Relaxed point defects in Ba4In2Te2S5 (P4/mbm)

Each is one defect in a periodic cell, named by the atoms that it adds and removes. Nearby atoms may have rearranged, and its site needn't be the most stable one. Unless it was free, the lattice is the bulk crystal's, which may come from another functional.

One S vacancy (Ba16In8S19Te8, charge -2), loosely relaxed in r2SCAN+rVV10:
51
Lattice="-8.3698 -8.3698 0 8.3698 -8.3698 0 0 -8.3698 11.0419" pbc="T T T"
Ba -1.312 -5.497 0.032
S 4.166 -12.535 0.115
Ba 1.248 -11.317 0.136
S 0.02 -8.39 0.121
S 1.274 -13.886 2.127
S -1.333 -11.287 2.129
S 7.033 -11.272 2.07
S -5.5 -9.685 2.131
S 1.273 -5.495 2.087
S 5.394 -7.155 2.153
S -2.906 -7.101 2.156
Ba -0.051 -16.784 3.136
Ba -4.215 -12.606 3.141
Ba 4.324 -12.643 3.21
Ba -0.079 -8.237 3.214
In 3.772 -8.79 3.376
In -0.032 -12.591 3.737
In -4.217 -8.404 3.804
In 0.203 -3.953 3.802
Te 2.642 -15.051 5.435
Te -2.511 -9.927 5.442
Te 5.73 -9.917 5.445
Te 2.636 -6.819 5.433
Te -1.571 -14.142 5.51
Te 1.548 -10.995 5.464
Te 6.873 -14.057 5.587
Te 1.87 -19.04 5.802
In 0.115 -20.809 7.238
In -4.163 -16.71 7.176
In -0.005 -12.572 7.247
In 3.909 -17.006 7.307
Ba 4.251 -12.593 7.859
Ba -0.053 -8.3 7.857
Ba 0.069 -16.762 8.017
Ba -4.214 -12.483 8
S 5.4 -15.513 8.814
S 2.896 -9.653 8.806
S -1.272 -19.63 8.911
S -2.871 -15.408 8.855
S 1.298 -13.86 8.872
S -7.057 -13.816 8.91
S -1.286 -11.248 8.86
S 2.88 -18.035 9.402
Ba -1.385 -22.311 11.011
S -4.18 -20.887 11.011
Ba -2.87 -18.05 11.028
Ba 5.556 -18.031 11.01
S -8.337 -16.734 11.008
Ba -5.494 -15.435 11.025
Ba 2.9 -15.35 11.035
Ba 1.326 -11.227 10.996

One Te vacancy (Ba16In8S20Te7, charge +2), loosely relaxed in r2SCAN+rVV10:
51
Lattice="-8.3698 -8.3698 0 8.3698 -8.3698 0 0 -8.3698 11.0419" pbc="T T T"
S 4.199 -12.545 0.016
S 0.015 -8.363 0.023
Ba 2.888 -7.038 0.006
Ba 1.339 -11.216 0.076
Ba -1.3 -5.488 0.152
S -5.463 -9.649 2.116
S 1.368 -13.839 2.191
S -1.312 -11.196 2.189
S 7.079 -11.229 2.161
S 2.978 -9.595 2.188
S -2.868 -7.067 2.184
S 1.315 -5.468 2.163
S -2.661 -15.215 2.304
Ba 0.099 -16.872 3.111
Ba -4.309 -12.457 3.111
Ba 4.254 -12.544 3.112
Ba 0.021 -8.31 3.113
In -0.598 -13.152 3.342
In -4.179 -8.369 3.772
In 4.284 -8.28 3.76
In 0.002 -4.175 3.764
Te 1.566 -19.354 5.523
Te 2.622 -15.143 5.515
Te -1.694 -14.261 5.512
Te 5.696 -9.955 5.527
Te -2.594 -9.93 5.523
Te 2.607 -6.85 5.515
Te -1.547 -5.735 5.516
In 0.003 -20.929 7.275
In 4.189 -16.725 7.264
In -4.085 -16.63 7.281
In -0.602 -13.165 7.688
Ba 0.094 -16.873 7.928
Ba -4.319 -12.461 7.923
Ba 4.235 -12.542 7.929
Ba 0.006 -8.305 7.927
S -2.65 -15.211 8.748
S -1.287 -11.194 8.836
S -1.292 -19.615 8.875
S 2.912 -18.013 8.917
S -5.399 -17.93 8.855
S 5.497 -15.416 8.85
S 1.353 -13.87 8.851
S -7.048 -13.847 8.88
Ba -1.311 -22.232 10.886
Ba 5.51 -18.052 11.038
Ba -2.849 -18.031 11.03
Ba -5.489 -15.413 11.035
S 4.19 -12.542 11.018
Ba 1.34 -11.216 10.953
S 0.007 -8.36 11.02

One Te vacancy (Ba16In8S20Te7, charge -2), relaxed in r2SCAN+rVV10:
51
Lattice="-8.3698 -8.3698 0 8.3698 -8.3698 0 0 -8.3698 11.0419" pbc="T T T"
Ba -1.307 -13.866 0.043
Ba -2.894 -9.711 0.001
S 8.348 -8.391 0.026
Ba -5.528 -7.069 0.014
S 4.161 -4.212 0.031
Ba 1.285 -2.905 0.045
S 1.265 -13.883 2.072
S -1.343 -11.281 2.051
S 2.846 -9.72 2.113
S 5.438 -7.138 2.115
S 7.025 -11.241 2.194
S -5.517 -9.703 2.217
S -2.879 -7.07 2.152
S 1.306 -5.527 2.194
Ba 4.076 -12.589 3.059
Ba -0.033 -8.482 3.056
Ba -0.038 -16.593 3.158
Ba -4.028 -12.601 3.154
In 4.147 -8.421 3.733
In -4.178 -8.371 3.753
In -0.005 -4.186 3.751
In 0.404 -12.12 3.888
Te 2.646 -15.132 5.509
Te -1.449 -14.002 5.521
Te -6.821 -11.014 5.525
Te 5.607 -10.015 5.528
Te -2.586 -9.906 5.524
Te 2.547 -6.938 5.51
Te -1.558 -5.752 5.513
In 0.453 -12.126 7.143
In -0.009 -20.941 7.286
In -4.231 -16.771 7.308
In 4.189 -16.717 7.281
Ba -0.047 -16.582 7.882
Ba -4.038 -12.595 7.878
Ba 4.078 -12.595 7.987
Ba -0.04 -8.475 7.982
S -1.345 -19.625 8.841
S 2.869 -18.059 8.825
S -7.062 -13.904 8.848
S -2.94 -15.477 8.921
S 5.494 -15.424 8.888
S 2.847 -9.694 8.933
S 1.278 -13.897 8.973
S -1.326 -11.289 8.96
Ba 1.279 -19.642 10.983
Ba 5.484 -18.086 11.024
S -0.026 -16.761 11.009
Ba 2.841 -15.45 11.035
Ba -1.307 -13.86 10.999
S -4.199 -12.577 11.014

One Te vacancy (Ba16In8S20Te7, charge +1, atomic moments summing to 0.6 μB), relaxed in r2SCAN+rVV10:
51
Lattice="-8.3698 -8.3698 0 8.3698 -8.3698 0 0 -8.3698 11.0419" pbc="T T T"
S 0.019 -16.701 0.005
S -4.149 -12.533 0.005
Ba 1.349 -11.209 0.025
Ba 5.516 -9.665 0.006
S 0.011 -8.349 0.009
Ba 2.892 -7.034 0.01
S -4.158 -4.177 0.005
Ba -1.315 -5.504 0.097
S -5.476 -9.665 2.137
S -2.792 -15.352 2.18
S 1.404 -13.824 2.159
S -1.275 -11.154 2.16
S 7.086 -11.229 2.154
S 2.888 -9.679 2.249
S -2.871 -7.067 2.162
S 1.321 -5.458 2.155
Ba 0.057 -16.816 3.108
Ba -4.252 -12.502 3.108
Ba 4.268 -12.548 3.105
Ba 0.018 -8.293 3.106
In -0.472 -13.028 3.386
In 4.245 -8.321 3.75
In -4.178 -8.361 3.758
In 0.023 -4.156 3.76
Te 1.583 -19.338 5.522
Te 2.645 -15.138 5.51
Te -1.62 -14.183 5.504
Te 5.704 -9.956 5.516
Te -2.591 -9.901 5.517
Te 2.603 -6.851 5.504
Te -1.528 -5.72 5.51
In 0.028 -20.905 7.272
In -4.196 -16.746 7.278
In 4.203 -16.712 7.275
Ba 0.03 -16.761 7.942
In -0.577 -13.131 7.851
Ba -4.216 -12.517 7.94
Ba 4.26 -12.539 7.924
Ba 0.008 -8.286 7.922
S 2.801 -9.74 8.742
S -1.265 -19.595 8.872
S 2.898 -18.018 8.879
S -2.922 -15.479 8.916
S 5.509 -15.409 8.869
S -7.031 -13.828 8.876
S 1.522 -13.793 8.86
S -1.233 -11.029 8.85
Ba -1.298 -22.221 10.925
Ba -2.875 -18.044 11.006
Ba -5.49 -15.437 11.003
Ba 1.33 -11.222 10.985

One Te vacancy (Ba16In8S20Te7, charge -1, atomic moments summing to 0.6 μB), relaxed in r2SCAN+rVV10:
51
Lattice="-8.3698 -8.3698 0 8.3698 -8.3698 0 0 -8.3698 11.0419" pbc="T T T"
S -0.014 -16.739 0.027
S -4.189 -12.566 0.026
Ba -2.87 -9.703 0.022
Ba -5.525 -7.06 0.029
Ba 1.302 -2.883 0.016
Ba -1.3 -13.856 0.065
S -2.868 -7.065 2.139
S 5.433 -7.137 2.11
S 1.288 -13.838 2.174
S -1.305 -11.269 2.158
S 7.044 -11.238 2.169
S -5.508 -9.694 2.203
S 2.829 -9.743 2.173
S 1.308 -5.505 2.169
Ba 4.153 -12.586 3.072
Ba -0.023 -8.408 3.071
Ba -0.033 -16.649 3.155
Ba -4.086 -12.596 3.152
In -4.17 -8.365 3.748
In 4.155 -8.413 3.741
In 0.009 -4.171 3.745
In 0.261 -12.27 3.964
Te 1.556 -19.367 5.524
Te 2.659 -15.139 5.51
Te -1.56 -14.12 5.521
Te 5.619 -10.016 5.529
Te -2.591 -9.897 5.524
Te 2.547 -6.924 5.51
Te -1.544 -5.734 5.514
In 0.28 -12.299 7.069
In 0.005 -20.926 7.292
In -4.224 -16.765 7.299
In 4.197 -16.712 7.287
Ba -0.045 -16.648 7.883
Ba -4.099 -12.594 7.878
Ba 4.146 -12.584 7.971
Ba -0.037 -8.403 7.97
S 2.874 -18.052 8.837
S -1.326 -19.623 8.866
S -2.941 -15.486 8.929
S 5.499 -15.414 8.901
S -7.059 -13.885 8.871
S 1.287 -13.863 8.872
S -1.286 -11.269 8.857
S 2.82 -9.714 8.87
Ba 1.299 -19.625 11.013
Ba 5.492 -18.086 11.008
S -0.012 -16.742 11.012
Ba 2.846 -15.43 11.015
Ba -1.299 -13.853 10.98
S -4.181 -12.57 11.01

One Ba vacancy (Ba15In8S20Te8, charge -1, atomic moments summing to 0.6 μB), relaxed in r2SCAN+rVV10:
51
Lattice="-8.3698 -8.3698 0 8.3698 -8.3698 0 0 -8.3698 11.0419" pbc="T T T"
S 0.006 -16.721 -0.001
Ba -1.091 -13.652 0.001
S -4.159 -12.555 0
Ba -2.845 -9.725 -0.001
Ba 2.916 -7.063 0.001
S -4.143 -4.199 0
S -2.824 -15.396 2.123
S 7.058 -11.255 2.144
S 2.879 -9.691 2.064
S -2.863 -7.089 2.149
S 1.303 -5.497 2.144
S -5.487 -9.683 2.173
S 1.35 -13.959 2.276
S -1.402 -11.223 2.273
Ba -0.004 -16.745 3.128
Ba -4.176 -12.578 3.132
Ba 4.119 -12.51 3.116
Ba 0.066 -8.461 3.112
In 0.004 -12.56 3.734
In 4.187 -8.385 3.652
In -0.013 -4.202 3.744
In -4.169 -8.381 3.772
Te -1.554 -14.126 5.524
Te -6.826 -11.012 5.515
Te 1.544 -11.011 5.532
Te 5.723 -9.905 5.479
Te 2.654 -6.835 5.466
Te -1.557 -5.757 5.493
Te 2.657 -15.206 5.555
Te -2.655 -9.922 5.576
In -0.012 -20.942 7.299
In -4.181 -16.725 7.267
In -0.022 -12.587 7.289
In 4.179 -16.737 7.385
Ba 0.044 -16.821 7.924
Ba 4.174 -12.575 7.911
Ba -4.282 -12.497 7.93
Ba -0.026 -8.379 7.909
S -1.414 -19.596 8.755
S -7.041 -13.977 8.761
S -2.883 -15.419 8.887
S 5.544 -15.379 8.916
S 1.3 -13.877 8.893
S -1.314 -11.274 8.895
S 2.884 -9.668 8.866
S 2.871 -18.044 8.973
Ba 5.499 -18.015 11.039
S -0.006 -16.706 11.04
Ba -5.532 -15.408 11.034
Ba -1.33 -13.892 11.039
Ba 1.336 -11.228 11.04

One In vacancy (Ba16In7S20Te8, charge -3), loosely relaxed in r2SCAN+rVV10:
51
Lattice="-8.3698 -8.3698 0 8.3698 -8.3698 0 0 -8.3698 11.0419" pbc="T T T"
Ba -1.308 -5.491 0.038
Ba 1.306 -2.878 0.028
Ba -1.272 -13.832 0.067
Ba 1.274 -11.282 0.061
Ba -2.854 -9.697 0.052
Ba -5.514 -7.039 0.059
S 1.301 -13.853 2.096
S -1.303 -11.248 2.082
S 2.911 -9.651 2.095
S 5.458 -7.11 2.094
S 7.037 -11.222 2.185
S -5.513 -9.708 2.214
S -2.856 -7.052 2.217
S 1.329 -5.508 2.187
Ba 0.018 -16.49 3.124
Ba 3.934 -12.569 3.128
Ba -3.919 -12.544 3.118
Ba -0.011 -8.629 3.122
In 4.185 -8.377 3.75
In 0.001 -4.179 3.736
In -4.185 -8.381 3.765
Te 1.54 -19.371 5.527
Te -5.728 -15.186 5.515
Te 2.627 -15.178 5.525
Te -2.633 -9.938 5.543
Te 5.723 -9.919 5.53
Te -1.547 -5.74 5.515
Te -1.62 -14.181 5.556
Te 1.624 -10.926 5.568
In 0.002 -12.559 7.063
In -0.004 -20.935 7.291
In -4.192 -16.728 7.325
In 4.183 -16.727 7.303
Ba -0.073 -16.666 7.901
Ba -4.117 -12.617 7.901
Ba 4.108 -12.488 7.902
Ba 0.056 -8.439 7.902
S 1.283 -13.836 8.833
S -1.275 -11.286 8.837
S -1.323 -19.613 8.857
S 2.864 -18.052 8.871
S 5.507 -15.411 8.877
S -7.047 -13.882 8.86
S -5.456 -17.994 9.008
S -2.92 -15.461 9.008
Ba 5.513 -18.071 11.008
S 0.016 -16.71 11.016
Ba 2.852 -15.409 11.007
S 4.156 -12.572 11.018
S -4.16 -12.54 11.021
S -0.017 -8.397 11.021

One In vacancy (Ba16In7S20Te8, charge -2, atomic moments summing to 0.6 μB), relaxed in r2SCAN+rVV10:
51
Lattice="-8.3698 -8.3698 0 8.3698 -8.3698 0 0 -8.3698 11.0419" pbc="T T T"
Ba -2.841 -9.687 0.043
Ba -5.515 -7.037 0.048
Ba -1.313 -5.496 0.04
Ba 1.311 -2.874 0.031
Ba -1.28 -13.834 0.064
Ba 1.273 -11.285 0.067
S 1.283 -13.855 2.103
S -1.306 -11.26 2.093
S 2.899 -9.662 2.11
S 5.471 -7.095 2.117
S 7.038 -11.23 2.181
S -5.506 -9.699 2.196
S -2.867 -7.06 2.201
S 1.322 -5.504 2.184
Ba 0.031 -16.555 3.095
Ba 3.973 -12.579 3.119
Ba -3.985 -12.53 3.09
Ba -0.016 -8.592 3.113
In 4.177 -8.372 3.737
In -0.003 -4.181 3.74
In -4.186 -8.385 3.765
Te 1.542 -19.367 5.522
Te -5.716 -15.176 5.513
Te 2.627 -15.18 5.523
Te -1.549 -14.125 5.531
Te -2.629 -9.942 5.538
Te 5.717 -9.905 5.526
Te -1.553 -5.745 5.514
Te 1.574 -10.972 5.555
In 0.018 -12.548 7.181
In -0.006 -20.935 7.287
In -4.207 -16.736 7.31
In 4.187 -16.729 7.3
Ba -0.008 -16.719 7.92
Ba -4.166 -12.561 7.918
Ba 4.137 -12.521 7.92
Ba 0.023 -8.414 7.915
S -1.322 -19.613 8.857
S 2.872 -18.047 8.884
S -2.868 -15.421 8.891
S 5.502 -15.416 8.884
S -7.051 -13.88 8.858
S 1.292 -13.858 8.866
S -1.298 -11.28 8.869
S -5.474 -18 8.969
Ba 5.507 -18.065 11.031
S 0.014 -16.718 11.022
Ba 2.862 -15.415 11.032
S 4.158 -12.563 11.016
S -4.171 -12.548 11.023
S -0.014 -8.396 11.018

One interstitial S atom (Ba16In8S21Te8, charge -2), loosely relaxed in r2SCAN+rVV10:
53
Lattice="-8.3698 -8.3698 0 8.3698 -8.3698 0 0 -8.3698 11.0419" pbc="T T T"
Ba 1.299 -11.193 0.008
Ba -2.905 -9.602 0.014
S 4.16 -12.534 0.066
S -2.967 -7.026 1.972
S -2.863 -15.421 2.117
S 1.276 -13.809 2.13
S -1.335 -11.218 2.115
S 7.05 -11.189 2.13
S 2.964 -9.697 2.14
S 1.269 -5.433 2.138
S -5.412 -9.674 2.169
Ba 0.169 -8.373 2.948
Ba -4.246 -12.608 3.05
Ba 0.097 -16.708 3.107
Ba 4.193 -12.618 3.146
In -0.07 -12.53 3.738
In 4.207 -8.324 3.746
In -3.83 -8.528 3.782
In 0 -4.075 3.769
S -1.751 -8.072 5.126
Te 1.564 -19.205 5.438
Te -2.655 -18.259 5.512
Te 2.797 -15.3 5.463
Te -1.458 -14.284 5.468
Te 1.526 -11.022 5.498
Te 2.591 -6.772 5.492
Te 6.805 -13.647 5.727
Te -3.056 -10.882 5.683
In 4.374 -16.993 7.134
In -0.094 -12.547 7.248
In -4.2 -16.701 7.256
In 0.048 -20.557 7.351
Ba -0.06 -8.327 7.804
Ba 0.069 -16.677 7.866
Ba 4.144 -12.558 7.879
Ba -4.354 -12.717 8.074
S 5.453 -15.503 8.832
S 1.298 -13.822 8.841
S 2.843 -9.636 8.837
S 1.185 -22.166 8.887
S 2.859 -18.024 8.876
S -2.867 -15.439 8.871
S -1.291 -11.272 8.944
S -1.319 -19.471 9.039
S 0.02 -16.669 10.95
Ba -1.344 -22.216 10.974
Ba 5.481 -18.039 11.01
S 8.365 -16.717 11.019
Ba -5.543 -15.399 11.036
Ba 2.879 -15.409 10.955
Ba -1.309 -13.828 11.034
S 4.169 -12.547 10.968
Ba 1.317 -11.192 11.026

One interstitial S atom (Ba16In8S21Te8, charge -1, atomic moments summing to 0.6 μB), relaxed in r2SCAN+rVV10:
53
Lattice="-8.3698 -8.3698 0 8.3698 -8.3698 0 0 -8.3698 11.0419" pbc="T T T"
S 0.006 -16.713 0.008
S 4.169 -12.548 0.024
Ba -5.508 -7.053 0.016
S -2.866 -15.428 2.118
S 1.291 -13.821 2.131
S -1.324 -11.233 2.117
S 7.055 -11.164 2.082
S 2.919 -9.681 2.125
S -2.901 -7.083 2.074
S 1.266 -5.451 2.13
S -5.448 -9.668 2.168
Ba -4.236 -12.618 3.03
Ba 0.102 -8.364 3.013
Ba 0.065 -16.702 3.114
Ba 4.168 -12.564 3.102
In -0.047 -12.54 3.734
In 4.185 -8.33 3.729
In 0.033 -4.017 3.69
In -3.932 -8.49 3.824
S -1.727 -8.003 5.415
Te 1.545 -19.262 5.492
Te -2.662 -18.23 5.505
Te 2.746 -15.261 5.481
Te -1.483 -14.226 5.483
Te 6.691 -13.591 5.516
Te 1.526 -11.016 5.502
Te 2.591 -6.781 5.487
Te -3.018 -10.666 5.563
In 4.327 -16.888 7.19
In 0.049 -20.744 7.314
In -4.202 -16.692 7.262
In -0.047 -12.565 7.258
Ba 0.034 -16.708 7.874
Ba 4.138 -12.561 7.891
Ba 0.031 -8.384 7.923
Ba -4.268 -12.661 7.996
S -1.325 -19.555 8.922
S 2.862 -18.04 8.856
S 5.468 -15.474 8.865
S -2.871 -15.43 8.877
S -7.121 -13.846 8.862
S 1.298 -13.85 8.855
S -1.31 -11.276 8.899
S 2.891 -9.665 8.858
Ba -1.33 -22.226 10.987
Ba 1.305 -19.584 11.027
Ba -2.88 -18.02 11.036
Ba 5.485 -18.032 10.992
S 0.013 -16.707 10.968
Ba 2.875 -15.415 10.975
Ba -1.315 -13.848 11.034
S 4.175 -12.552 10.976
Ba 1.317 -11.203 11.029

One interstitial Te atom (Ba16In8S20Te9, charge -2), loosely relaxed in r2SCAN+rVV10:
53
Lattice="-8.3698 -8.3698 0 8.3698 -8.3698 0 0 -8.3698 11.0419" pbc="T T T"
Ba 2.79 -7.097 0.008
S 4.166 -12.577 0.106
Ba 1.287 -11.271 0.12
S -0.03 -8.39 0.099
S 8.309 -8.41 0.109
Ba -1.316 -5.511 0.136
S 4.156 -4.261 0.116
Ba 1.24 -2.948 0.084
Ba -1.315 -13.875 0.164
Ba -2.908 -9.814 0.245
Ba -5.611 -7.077 0.264
S 5.344 -7.253 1.925
S 7.021 -11.313 2.213
S 2.854 -9.706 2.22
S 1.236 -5.523 2.218
S 1.304 -13.797 2.306
S -1.233 -11.224 2.315
S -5.516 -9.717 2.294
S -2.879 -7.068 2.344
Ba 0.022 -16.905 3.152
Ba -4.33 -12.545 3.153
Ba 4.124 -12.525 3.241
Ba 0.04 -8.431 3.242
In 4.198 -8.374 3.817
In -0.068 -4.242 3.849
In -4.197 -8.404 3.89
In 0.036 -12.519 4.102
Te -1.965 -14.541 4.512
Te -2.554 -18.353 5.523
Te -5.782 -15.094 5.501
Te 1.49 -19.429 5.632
Te 2.557 -15.211 5.612
Te 6.776 -14.157 5.631
Te -2.655 -9.997 5.64
Te 1.941 -10.598 5.845
S -1.693 -14.242 6.859
In -4.559 -17.097 7.192
In 0.112 -12.454 7.153
In -0.061 -20.995 7.425
In 4.168 -16.734 7.375
Ba -0.045 -16.767 8
Ba -4.214 -12.58 8.002
Ba 4.146 -12.53 8.06
Ba 0.022 -8.407 8.058
S 2.844 -18.063 8.947
S 5.499 -15.424 8.941
S 1.333 -13.816 8.898
S -1.253 -11.249 8.908
S 1.279 -22.27 9.01
S -1.336 -19.648 9.005
Te -3.119 -15.646 9.124
S -5.556 -18.118 9.247
Ba 5.469 -18.127 11.035

One interstitial Ba atom (Ba17In8S20Te8, charge +2), loosely relaxed in r2SCAN+rVV10:
53
Lattice="-8.3698 -8.3698 0 8.3698 -8.3698 0 0 -8.3698 11.0419" pbc="T T T"
Ba -1.306 -13.868 -0.001
Ba -1.356 -5.515 0.015
Ba 1.331 -2.878 0.023
S 0.188 -16.681 0.351
S 1.252 -13.438 1.994
S 6.97 -11.352 2.094
S -5.131 -10.204 2.143
S 2.804 -9.718 2.098
S 5.339 -7.183 2.094
S 1.306 -5.484 2.106
S -1.401 -11.057 2.212
S -3.029 -7.211 2.192
Ba 2.424 -15.962 3.05
Ba 4.169 -12.423 3.145
Ba 0.192 -8.242 3.093
Ba -4.22 -12.905 3.155
Ba -0.716 -17.011 3.291
In -3.099 -9.462 3.277
In 0.007 -4.191 3.711
In -0.021 -12.404 3.809
In 3.993 -8.426 3.764
Te 1.521 -19.248 5.4
Te -1.569 -5.735 5.442
Te -1.511 -14.091 5.489
Te 2.574 -6.777 5.528
Te 1.537 -10.916 5.562
Te 5.552 -10.002 5.569
Te -2.486 -10.003 5.822
Te 2.651 -14.797 5.948
In -0.043 -20.856 7.153
In 4.228 -16.611 7.231
In -4.242 -16.686 7.277
In 0.038 -12.529 7.331
Ba 0.049 -16.634 7.905
Ba -4.181 -12.474 7.861
Ba 0.017 -8.325 7.941
Ba 4.201 -12.528 8.005
S -7.084 -13.795 8.738
S -1.287 -19.578 8.789
S 2.901 -17.984 8.783
S -2.86 -15.363 8.771
S 5.613 -15.463 8.911
S -1.301 -11.16 8.859
S 2.843 -9.631 8.879
S 1.179 -13.765 9.07
Ba -5.464 -15.27 10.69
Ba -2.889 -18.06 10.809
Ba 1.295 -19.504 10.863
S 4.173 -20.892 11.008
Ba 5.482 -18.055 10.952
S -0.051 -16.714 11.033
Ba 2.868 -15.442 10.951
S 4.247 -12.642 11.031

One interstitial In atom (Ba16In9S20Te8, charge +3), loosely relaxed in r2SCAN+rVV10:
53
Lattice="-8.3698 -8.3698 0 8.3698 -8.3698 0 0 -8.3698 11.0419" pbc="T T T"
S 0.019 -16.712 0.041
S 4.143 -12.582 0.041
S -4.203 -12.486 0.045
S -0.073 -8.358 0.039
S 7.052 -11.241 2.076
S 2.861 -9.65 2.1
S 5.44 -7.078 2.1
S 1.263 -5.447 2.081
S 1.351 -13.929 2.213
S -1.426 -11.145 2.213
S -2.995 -7.147 2.246
S -5.434 -9.568 2.254
Ba -0.302 -16.83 3.141
Ba -4.314 -12.82 3.138
Ba 4.274 -12.258 3.134
Ba 0.248 -8.239 3.131
In 3.046 -15.608 3.261
In -3.111 -9.469 3.277
In 4.15 -8.362 3.739
In -0.025 -4.157 3.716
In -0.022 -12.527 3.833
Te -1.601 -5.733 5.445
Te 1.543 -19.329 5.455
Te -1.596 -14.109 5.497
Te 1.543 -10.956 5.505
Te 5.71 -9.907 5.521
Te 2.601 -6.793 5.509
Te 2.481 -15.028 5.803
Te -2.52 -10.05 5.811
In -0.029 -20.906 7.18
In -4.215 -16.712 7.245
In 4.167 -16.719 7.251
In -0.021 -12.542 7.278
Ba -0.051 -16.746 7.907
Ba -4.247 -12.559 7.911
Ba 4.182 -12.514 7.918
Ba -0.015 -8.323 7.915
S -1.308 -19.627 8.818
S 2.839 -18.027 8.833
S -2.887 -15.397 8.808
S 5.475 -15.397 8.842
S -7.112 -13.827 8.805
S -1.335 -11.234 8.849
S 2.836 -9.668 8.805
S 1.29 -13.85 8.851
Ba -2.889 -18.041 10.774
Ba -5.54 -15.396 10.769
Ba 1.302 -19.572 10.949
Ba -1.358 -22.236 10.963
Ba 5.471 -18.036 10.954
Ba 2.84 -15.404 10.959
Ba -1.351 -13.853 11.002
Ba 1.294 -11.212 11.005

One interstitial In atom (Ba16In9S20Te8, charge +1), loosely relaxed in r2SCAN+rVV10:
53
Lattice="-8.3698 -8.3698 0 8.3698 -8.3698 0 0 -8.3698 11.0419" pbc="T T T"
Ba -5.54 -7.07 0.012
S -1.253 -11.251 2.027
S -2.832 -7.09 2.024
S -1.354 -3.145 1.965
S 2.847 -9.721 2.095
S 5.412 -7.088 2.057
S 1.387 -5.512 2.056
S -5.559 -9.648 2.174
S 1.244 -14.177 2.522
Ba -0.368 -17.154 2.718
Ba 4.224 -12.518 3.016
Ba -4.197 -12.548 3.054
Ba 0.039 -8.343 3.055
In -4.061 -8.403 3.64
In -0.034 -12.439 3.724
In 4.131 -8.381 3.684
In 0.098 -4.218 3.66
In 0.917 -15.487 5.038
Te -6.789 -10.977 5.438
Te -2.581 -9.953 5.437
Te 5.701 -9.953 5.45
Te 2.639 -6.794 5.441
Te -1.712 -13.899 5.501
Te 1.581 -10.963 5.471
Te -1.364 -5.757 5.453
Te 3.501 -14.793 5.555
In 0.091 -20.921 7.239
In -4.216 -16.724 7.207
In 0.009 -12.47 7.246
In 4.374 -16.804 7.304
Ba 0.03 -8.348 7.816
Ba -4.232 -12.574 7.868
Ba 4.268 -12.45 7.943
Ba -0.174 -16.85 7.958
S 2.841 -18.017 8.735
S 1.304 -13.909 8.717
S -2.931 -15.443 8.833
S -1.344 -11.233 8.826
S 2.876 -9.67 8.816
S -1.273 -19.678 8.863
S 5.559 -15.432 8.906
S -7.034 -13.876 8.87
Ba 1.311 -19.585 10.937
Ba 5.439 -18.084 10.927
Ba 2.876 -15.416 10.915
Ba -1.308 -13.908 10.907
Ba 1.343 -11.286 10.932
S -0.007 -8.42 10.865
Ba -1.282 -22.274 11.037
S -4.156 -20.914 11.004
Ba -2.882 -18.04 10.987
S 0.016 -16.756 10.993
S -4.248 -12.582 10.985

One interstitial In atom (Ba16In9S20Te8, charge +2, atomic moments summing to 0.6 μB), loosely relaxed in r2SCAN+rVV10:
53
Lattice="-8.3698 -8.3698 0 8.3698 -8.3698 0 0 -8.3698 11.0419" pbc="T T T"
S -4.201 -12.531 0.004
S -0.032 -8.365 0.003
S 0.029 -16.716 0.055
S 4.156 -12.591 0.052
S 1.112 -13.667 2.107
S 7.038 -11.223 2.127
S 2.88 -9.654 2.114
S 5.456 -7.086 2.118
S 1.268 -5.455 2.099
S -1.484 -11.078 2.214
S -5.333 -9.762 2.245
S -2.81 -7.232 2.25
In 3.022 -15.591 3.025
Ba -4.307 -12.819 3.138
Ba 0.255 -8.255 3.135
Ba -0.243 -16.767 3.162
Ba 4.204 -12.313 3.159
In -3.117 -9.45 3.294
In 4.167 -8.368 3.749
In -0.024 -4.158 3.726
In -0.112 -12.444 3.839
Te -1.607 -14.088 5.527
Te -6.823 -10.967 5.465
Te 1.508 -10.947 5.545
Te 5.721 -9.928 5.511
Te 2.602 -6.798 5.504
Te -1.585 -5.741 5.452
Te 2.501 -15.045 5.706
Te -2.536 -10.045 5.833
In -0.033 -20.903 7.184
In -4.205 -16.724 7.237
In 4.141 -16.695 7.229
In -0.027 -12.553 7.308
Ba -0.002 -16.717 7.889
Ba 4.146 -12.567 7.892
Ba -4.227 -12.532 7.908
Ba -0.038 -8.342 7.911
S -1.321 -19.621 8.804
S 2.861 -18.026 8.833
S -2.89 -15.402 8.815
S 5.477 -15.418 8.834
S -7.108 -13.826 8.8
S 2.843 -9.666 8.812
S 1.267 -13.838 8.918
S -1.323 -11.246 8.903
Ba -2.892 -18.04 10.791
Ba -5.551 -15.384 10.774
Ba -1.37 -22.234 10.974
Ba 1.308 -19.567 10.971
Ba 5.482 -18.045 10.992
Ba 2.858 -15.422 10.972
Ba -1.334 -13.87 11.024
Ba 1.303 -11.226 11.024
